Relaxed crystal structures

KSb2 (C2/m), relaxed in r2SCAN:
{"group": "C2/m", "cell": {"a": 14.309, "b": 4.273, "c": 7.142, "beta": 95.26}, "sites": [["K", "4i", 0.1343, 0, 0.1307], ["Sb", "4i", 0.183, 0, 0.6315], ["Sb", "4i", 0.4476, 0, 0.3176]]}

KBeSb (P-6m2), relaxed in r2SCAN:
{"group": "P-6m2", "cell": {"a": 4.209, "c": 5.431}, "sites": [["K", "1a", 0, 0, 0], ["Be", "1f", "2/3", "1/3", 0.5], ["Sb", "1d", "1/3", "2/3", 0.5]]}

KSiSb (P63mc), relaxed in r2SCAN:
{"group": "P6_3mc", "cell": {"a": 4.065, "c": 13.075}, "sites": [["K", "2b", "1/3", "2/3", 0.288], ["Si", "2a", 0, 0, 0.0961], ["Sb", "2b", "1/3", "2/3", -0.001]]}

KZnSb (P213), relaxed in r2SCAN:
{"group": "P2_13", "cell": {"a": 7.245}, "sites": [["K", "4a", 0.1381, 0.1381, 0.1381], ["Zn", "4a", 0.8576, 0.8576, 0.8576], ["Sb", "4a", 0.4334, 0.4334, 0.4334]]}
